Relaxed structures from a DFT study of the reaction Hf* + 2 BF3(g) → [2 B in Hf's place, with 2 F adsorbed]* + HfF4(g) at a top Hf atom (originally bonded to 6 O) on bare monoclinic HfO2(-111)

They can include metastable forms and reference structures, such as a clean host or a free molecule. Learned potentials proposed many of the starting structures, and made any amorphous part.

A slab (B2F2Hf35O72), relaxed in r2SCAN+rVV10 with the first 36 atoms held:
111
Lattice="11.8704 0 0 -4.9449 11.0328 0 0 0 27.5" pbc="T T F"
O 7.925 3.174 6
O 2.319 6.852 6
O -3.286 10.529 6
O 10.59 0.415 6.448
O 4.985 4.093 6.448
O -0.62 7.771 6.448
O 4.385 0.5 6.553
O -1.22 4.177 6.553
O 5.045 7.855 6.553
O 8.164 0.628 6.949
Hf 9.442 2.306 6.904
O 2.559 4.306 6.949
Hf 3.837 5.984 6.904
O -3.046 7.983 6.949
Hf -1.768 9.662 6.904
O 1.771 1.988 7.136
O 8.036 5.665 7.136
O 2.431 9.343 7.136
Hf 3.791 2.556 7.16
Hf -1.815 6.234 7.16
Hf 4.451 9.911 7.16
Hf 6.25 0.095 7.445
Hf 0.579 0.316 7.425
Hf 0.645 3.773 7.445
Hf 6.844 3.994 7.425
Hf 6.91 7.45 7.445
Hf 1.239 7.671 7.425
O 5.826 2.099 7.943
O 0.221 5.776 7.943
O 6.486 9.454 7.943
O -0.571 2.208 8.154
O 5.695 5.886 8.154
O 0.089 9.564 8.154
O 8.513 3.061 8.492
O 2.908 6.738 8.492
O -2.697 10.416 8.492
O 3.732 2.929 9.127
O -1.866 6.574 9.124
O 4.389 10.249 9.133
O 6.636 0.179 9.497
O 1.033 3.857 9.5
O 7.307 7.527 9.499
O 0.249 0.28 9.711
O 6.494 3.947 9.74
O 0.886 7.632 9.725
Hf 5.5 2.032 10.038
Hf -0.106 5.705 10.04
Hf 6.131 9.38 10.014
O 4.207 0.439 10.135
O -1.371 4.087 10.227
O 4.885 7.782 10.173
Hf -0.322 2.24 10.268
Hf 5.992 5.921 10.291
Hf 0.396 9.602 10.291
Hf -2.653 10.89 10.439
O 9.631 1.647 10.491
Hf 8.537 3.493 10.519
Hf 2.925 7.238 10.501
O 4.064 5.359 10.596
O -1.556 9.032 10.632
Hf 2.76 3.825 10.736
Hf -2.841 7.421 10.724
Hf 8.339 0.099 10.782
O 2.446 9.208 11.046
O 1.746 1.868 11.054
O 8.067 5.482 11.085
O 7.232 1.926 11.269
O 1.628 5.619 11.279
O -3.983 9.319 11.261
O 4.423 2.849 11.624
O -1.14 6.51 11.613
O 5.202 10.257 11.622
O 0.45 10.246 12.245
O 6.101 6.492 12.28
O -0.4 2.418 12.361
O 3.35 7.248 12.57
O -2.361 11.014 12.555
O 9.122 3.408 12.669
O -3.133 7.431 12.822
O 2.312 3.742 12.882
O 3.071 11.028 12.889
O 0.843 7.615 12.995
Hf 1.532 1.718 13.12
B 10.348 2.696 13.298
O 6.548 3.847 13.267
Hf 7.719 5.506 13.338
Hf -3.571 9.421 13.299
Hf 2.102 5.825 13.426
Hf 2.148 9.15 13.385
Hf 7.666 2.032 13.528
Hf -1.054 7.228 13.489
Hf 4.513 3.264 13.554
Hf 5.223 10.529 13.568
O 0.358 0.182 13.824
O 9.763 1.478 13.821
O 6.456 8.827 13.808
Hf -0.454 10.918 13.845
O 5.686 1.549 13.857
Hf 5.096 7.156 13.885
O 4.056 5.227 14.065
O -1.701 9.088 14.178
O 3.222 1.74 14.289
O -2.148 5.575 14.296
O 0.139 5.603 14.317
O 4.041 9.055 14.295
O -0.926 3.468 14.378
B -0.993 4.797 14.382
O 6.661 6.265 14.762
O 0.971 9.917 14.758
F 2.436 7.081 14.976
F 7.814 2.526 15.379

A slab (B2F2Hf35O72), relaxed in r2SCAN+rVV10 with the first 36 atoms held:
111
Lattice="11.8704 0 0 -4.9449 11.0328 0 0 0 27.5" pbc="T T F"
O 7.925 3.174 6
O 2.319 6.852 6
O -3.286 10.529 6
O 10.59 0.415 6.448
O 4.985 4.093 6.448
O -0.62 7.771 6.448
O 4.385 0.5 6.553
O -1.22 4.177 6.553
O 5.045 7.855 6.553
O 8.164 0.628 6.949
Hf 9.442 2.306 6.904
O 2.559 4.306 6.949
Hf 3.837 5.984 6.904
O -3.046 7.983 6.949
Hf -1.768 9.662 6.904
O 1.771 1.988 7.136
O 8.036 5.665 7.136
O 2.431 9.343 7.136
Hf 3.791 2.556 7.16
Hf -1.815 6.234 7.16
Hf 4.451 9.911 7.16
Hf 6.25 0.095 7.445
Hf 0.579 0.316 7.425
Hf 0.645 3.773 7.445
Hf 6.844 3.994 7.425
Hf 6.91 7.45 7.445
Hf 1.239 7.671 7.425
O 5.826 2.099 7.943
O 0.221 5.776 7.943
O 6.486 9.454 7.943
O -0.571 2.208 8.154
O 5.695 5.886 8.154
O 0.089 9.564 8.154
O 8.513 3.061 8.492
O 2.908 6.738 8.492
O -2.697 10.416 8.492
O 3.738 2.94 9.123
O -1.865 6.591 9.127
O 4.388 10.235 9.135
O 6.638 0.194 9.5
O 1.036 3.861 9.498
O 7.308 7.53 9.502
O 0.246 0.274 9.709
O 6.494 3.944 9.739
O 0.889 7.643 9.721
Hf 5.489 2.036 10.033
Hf -0.107 5.719 10.037
Hf 6.135 9.373 10.016
O 4.199 0.435 10.095
O -1.36 4.092 10.198
O 4.886 7.778 10.173
Hf -0.328 2.234 10.259
Hf 6.001 5.916 10.32
Hf 0.388 9.611 10.294
Hf -2.654 10.89 10.44
O 9.621 1.647 10.461
Hf 8.548 3.525 10.5
Hf 2.929 7.246 10.499
O 4.071 5.351 10.628
Hf 2.751 3.825 10.728
Hf -2.854 7.409 10.749
O -1.551 9.038 10.668
Hf 8.347 0.098 10.77
O 1.731 1.872 11.044
O 8.082 5.495 11.082
O 2.44 9.219 11.052
O 7.239 1.931 11.289
O 1.63 5.636 11.276
O -3.985 9.316 11.272
O 4.362 2.77 11.616
O -1.138 6.511 11.618
O 5.21 10.267 11.628
O 0.473 10.353 12.234
O 6.133 6.544 12.284
O -0.427 2.348 12.353
O 9.176 3.424 12.57
O 3.361 7.277 12.565
O -2.37 11.03 12.552
O 8.029 0.04 12.878
O 2.302 3.758 12.876
O 6.446 3.893 12.948
O -3.136 7.428 12.861
O 0.841 7.669 12.964
Hf 1.534 1.727 13.112
B 10.338 2.712 13.277
Hf -3.569 9.428 13.305
Hf 7.639 2.123 13.399
Hf 7.724 5.423 13.433
Hf 2.107 5.856 13.412
Hf 2.159 9.185 13.376
Hf 4.508 3.311 13.519
Hf -1.048 7.257 13.484
Hf 5.22 10.582 13.569
O 0.358 0.204 13.843
O 6.459 8.861 13.846
Hf -0.438 10.967 13.847
O 9.687 1.549 13.889
Hf 5.121 7.189 13.861
O 5.752 1.654 14.008
O 4.042 5.25 14.055
O -1.672 9.136 14.163
O 3.248 1.75 14.262
O -0.879 3.499 14.313
O -2.11 5.601 14.292
O 0.169 5.642 14.315
O 4.047 9.103 14.281
B -0.96 4.826 14.36
F 7.951 3.563 14.848
O 6.622 6.231 14.785
O 0.987 9.966 14.752
F 2.423 7.144 14.948

A slab (B2F2Hf35O72), relaxed in r2SCAN+rVV10 with the first 36 atoms held:
111
Lattice="11.8704 0 0 -4.9449 11.0328 0 0 0 27.5" pbc="T T F"
O 7.925 3.174 6
O 2.319 6.852 6
O -3.286 10.529 6
O 10.59 0.415 6.448
O 4.985 4.093 6.448
O -0.62 7.771 6.448
O 4.385 0.5 6.553
O -1.22 4.177 6.553
O 5.045 7.855 6.553
O 8.164 0.628 6.949
Hf 9.442 2.306 6.904
O 2.559 4.306 6.949
Hf 3.837 5.984 6.904
O -3.046 7.983 6.949
Hf -1.768 9.662 6.904
O 1.771 1.988 7.136
O 8.036 5.665 7.136
O 2.431 9.343 7.136
Hf 3.791 2.556 7.16
Hf -1.815 6.234 7.16
Hf 4.451 9.911 7.16
Hf 6.25 0.095 7.445
Hf 0.579 0.316 7.425
Hf 0.645 3.773 7.445
Hf 6.844 3.994 7.425
Hf 6.91 7.45 7.445
Hf 1.239 7.671 7.425
O 5.826 2.099 7.943
O 0.221 5.776 7.943
O 6.486 9.454 7.943
O -0.571 2.208 8.154
O 5.695 5.886 8.154
O 0.089 9.564 8.154
O 8.513 3.061 8.492
O 2.908 6.738 8.492
O -2.697 10.416 8.492
O 3.725 2.924 9.126
O -1.859 6.576 9.118
O 4.397 10.276 9.135
O 6.641 0.17 9.494
O 1.028 3.852 9.501
O 7.3 7.552 9.488
O 0.241 0.287 9.711
O 0.892 7.631 9.731
O 6.48 3.945 9.753
Hf 5.498 2.03 10.04
Hf -0.103 5.704 10.041
Hf 6.131 9.385 10.008
O 4.212 0.434 10.135
O 4.878 7.789 10.164
Hf -0.326 2.245 10.269
O -1.366 4.083 10.26
Hf 5.985 5.93 10.274
Hf 0.405 9.603 10.294
Hf -2.647 10.887 10.432
Hf 2.926 7.235 10.506
O 9.649 1.669 10.585
Hf 8.518 3.518 10.552
O 4.057 5.357 10.591
O -1.548 9.036 10.625
Hf 2.767 3.819 10.737
Hf -2.842 7.433 10.705
Hf 8.338 0.102 10.795
O 8.045 5.534 11.01
O 1.74 1.857 11.051
O 2.462 9.212 11.052
O 7.214 1.906 11.258
O 1.625 5.605 11.284
O -3.977 9.327 11.257
O 4.411 2.836 11.632
O -1.15 6.506 11.6
O 5.204 10.241 11.624
O 6.088 6.463 12.268
O 0.475 10.236 12.25
O -0.305 2.48 12.477
O -2.318 10.991 12.547
O 8.789 3.608 12.64
O 3.35 7.24 12.569
O -3.133 7.419 12.804
O 8.05 0.008 12.914
O 2.336 3.722 12.893
O 0.834 7.613 12.979
Hf 1.62 1.676 13.124
Hf 7.726 5.455 13.272
Hf -3.558 9.402 13.294
O 6.424 3.866 13.373
Hf 2.105 5.824 13.422
Hf 2.159 9.132 13.392
Hf 7.648 2.088 13.509
B 10.653 2.53 13.53
Hf -1.058 7.213 13.474
Hf 4.489 3.265 13.577
Hf 5.224 10.49 13.564
O 0.378 0.182 13.811
O 5.681 1.539 13.834
O 9.818 1.485 13.796
O 6.468 8.822 13.801
Hf 5.128 7.115 13.896
Hf -0.424 10.902 13.856
O 4.022 5.241 14.108
O -1.696 9.066 14.175
O 3.233 1.702 14.339
O 0.14 5.543 14.261
O -2.144 5.574 14.312
O 4.053 9.027 14.3
B -1.009 4.791 14.401
O -0.991 3.449 14.536
O 6.691 6.25 14.742
O 0.988 9.9 14.77
F 2.36 7.115 14.962
F 7.845 2.451 15.381

A slab (B2F2Hf35O72), relaxed in r2SCAN+rVV10 with the first 36 atoms held:
111
Lattice="11.8704 0 0 -4.9449 11.0328 0 0 0 27.5" pbc="T T F"
O 7.925 3.174 6
O 2.319 6.852 6
O -3.286 10.529 6
O 10.59 0.415 6.448
O 4.985 4.093 6.448
O -0.62 7.771 6.448
O 4.385 0.5 6.553
O -1.22 4.177 6.553
O 5.045 7.855 6.553
O 8.164 0.628 6.949
Hf 9.442 2.306 6.904
O 2.559 4.306 6.949
Hf 3.837 5.984 6.904
O -3.046 7.983 6.949
Hf -1.768 9.662 6.904
O 1.771 1.988 7.136
O 8.036 5.665 7.136
O 2.431 9.343 7.136
Hf 3.791 2.556 7.16
Hf -1.815 6.234 7.16
Hf 4.451 9.911 7.16
Hf 6.25 0.095 7.445
Hf 0.579 0.316 7.425
Hf 0.645 3.773 7.445
Hf 6.844 3.994 7.425
Hf 6.91 7.45 7.445
Hf 1.239 7.671 7.425
O 5.826 2.099 7.943
O 0.221 5.776 7.943
O 6.486 9.454 7.943
O -0.571 2.208 8.154
O 5.695 5.886 8.154
O 0.089 9.564 8.154
O 8.513 3.061 8.492
O 2.908 6.738 8.492
O -2.697 10.416 8.492
O 3.712 2.873 9.125
O -1.868 6.535 9.133
O 4.392 10.254 9.129
O 6.628 0.146 9.491
O 1.021 3.857 9.499
O 7.292 7.543 9.49
O 0.229 0.279 9.722
O 6.481 3.944 9.737
O 0.895 7.611 9.732
Hf 5.507 2.018 10.04
Hf -0.118 5.695 10.037
Hf 6.14 9.38 10.009
O 4.223 0.432 10.239
O 4.884 7.777 10.219
Hf -0.306 2.242 10.309
O -1.36 4.09 10.327
Hf 5.979 5.909 10.261
Hf 0.382 9.583 10.269
Hf 8.514 3.516 10.549
O 4.019 5.353 10.542
Hf 2.936 7.212 10.501
O -1.585 9.034 10.531
Hf -2.668 10.897 10.472
O 9.662 1.666 10.589
Hf 2.768 3.765 10.731
Hf -2.843 7.437 10.716
Hf 8.351 0.097 10.772
O 8.039 5.539 11.006
O 1.709 1.855 11.091
O 2.444 9.188 11.051
O 7.233 1.893 11.215
O 1.595 5.577 11.315
O -3.985 9.302 11.256
O 4.491 2.931 11.599
O -1.041 6.629 11.635
O 5.177 10.216 11.609
O 5.994 6.267 12.296
O 0.35 9.906 12.285
O -0.323 2.514 12.547
O 8.64 3.617 12.629
O 3.235 7.187 12.608
O -2.369 10.934 12.598
O -3.162 7.372 12.794
O 2.41 3.666 12.851
O 3.073 10.998 12.865
Hf 1.543 1.682 13.334
Hf 7.672 5.423 13.3
Hf 2.12 9.151 13.344
Hf -3.593 9.357 13.304
Hf 2.031 5.671 13.361
O 5.663 1.43 13.486
Hf 7.614 2.026 13.516
B 10.608 2.473 13.569
Hf 4.488 3.195 13.576
Hf -1.075 7.163 13.551
O 0.939 7.477 13.619
Hf 5.179 10.41 13.558
O 9.782 1.398 13.715
O 6.408 3.81 13.697
O 6.389 8.723 13.691
O 0.286 0.051 13.767
Hf -0.468 10.85 13.841
Hf 5.087 7.061 13.895
O 0.056 5.301 14.145
O 3.844 5.285 14.248
O -1.733 9.001 14.229
O 3.371 1.629 14.321
O 3.966 8.932 14.336
B -1.154 4.711 14.397
O -2.208 5.624 14.38
O -1.398 3.41 14.553
O 6.646 6.265 14.769
O 1.033 9.992 14.758
F 0.967 2.453 15.005
F 7.703 1.93 15.422

A slab (B2F2Hf35O72), relaxed in r2SCAN+rVV10 with the first 36 atoms held:
111
Lattice="11.8704 0 0 -4.9449 11.0328 0 0 0 27.5" pbc="T T F"
O 7.925 3.174 6
O 2.319 6.852 6
O -3.286 10.529 6
O 10.59 0.415 6.448
O 4.985 4.093 6.448
O -0.62 7.771 6.448
O 4.385 0.5 6.553
O -1.22 4.177 6.553
O 5.045 7.855 6.553
O 8.164 0.628 6.949
Hf 9.442 2.306 6.904
O 2.559 4.306 6.949
Hf 3.837 5.984 6.904
O -3.046 7.983 6.949
Hf -1.768 9.662 6.904
O 1.771 1.988 7.136
O 8.036 5.665 7.136
O 2.431 9.343 7.136
Hf 3.791 2.556 7.16
Hf -1.815 6.234 7.16
Hf 4.451 9.911 7.16
Hf 6.25 0.095 7.445
Hf 0.579 0.316 7.425
Hf 0.645 3.773 7.445
Hf 6.844 3.994 7.425
Hf 6.91 7.45 7.445
Hf 1.239 7.671 7.425
O 5.826 2.099 7.943
O 0.221 5.776 7.943
O 6.486 9.454 7.943
O -0.571 2.208 8.154
O 5.695 5.886 8.154
O 0.089 9.564 8.154
O 8.513 3.061 8.492
O 2.908 6.738 8.492
O -2.697 10.416 8.492
O 3.733 2.909 9.126
O -1.874 6.574 9.139
O 4.383 10.242 9.121
O 6.63 0.177 9.492
O 1.032 3.854 9.502
O 7.308 7.495 9.497
O 0.239 0.276 9.716
O 6.501 3.949 9.737
O 0.898 7.627 9.725
Hf 5.497 2.016 10.042
Hf -0.135 5.716 10.029
Hf 6.162 9.373 10.029
O 4.203 0.434 10.186
O -1.37 4.096 10.237
O 4.893 7.776 10.205
Hf -0.315 2.236 10.271
Hf 6.003 5.906 10.279
Hf 0.39 9.603 10.27
O 9.633 1.664 10.484
Hf 8.538 3.501 10.517
Hf 2.947 7.233 10.489
Hf -2.68 10.83 10.476
O 4.046 5.351 10.576
O -1.544 9.021 10.587
Hf 8.354 0.111 10.747
Hf 2.767 3.795 10.71
Hf -2.856 7.458 10.779
O 2.447 9.195 11.044
O 1.749 1.83 11.066
O 8.092 5.483 11.108
O -3.975 9.279 11.228
O 7.231 1.938 11.259
O 1.617 5.614 11.286
O 4.442 2.876 11.625
O -1.067 6.582 11.641
O 5.169 10.275 11.58
O 0.446 10.175 12.242
O 6.073 6.365 12.274
O -0.404 2.457 12.354
O 3.317 7.209 12.602
O -2.398 10.945 12.626
O 9.101 3.428 12.69
O 8.018 0.008 12.849
O 2.316 3.705 12.836
O -3.129 7.419 12.886
Hf 1.502 1.666 13.122
B 10.338 2.68 13.299
O 6.53 3.846 13.348
Hf 7.741 5.485 13.349
Hf 2.069 5.721 13.324
O 0.957 7.539 13.344
Hf 2.144 9.208 13.32
Hf 7.652 2.027 13.527
Hf 5.185 10.498 13.533
Hf 4.494 3.255 13.565
Hf -1.034 7.166 13.551
O 6.351 8.778 13.552
Hf -3.571 9.39 13.605
O 0.26 0.181 13.734
O 9.743 1.46 13.767
O 5.656 1.551 13.786
Hf 5.131 7.158 13.836
Hf -0.457 10.89 13.843
O -1.496 9.026 14.108
O 3.898 5.264 14.187
O 3.209 1.742 14.279
O -2.109 5.53 14.347
O 3.974 9.002 14.322
O -0.948 3.397 14.421
B -0.968 4.725 14.437
O 0.194 5.489 14.374
O 1.053 10.005 14.739
O 6.662 6.28 14.751
F 7.785 2.396 15.403
F -3.692 9.369 15.52
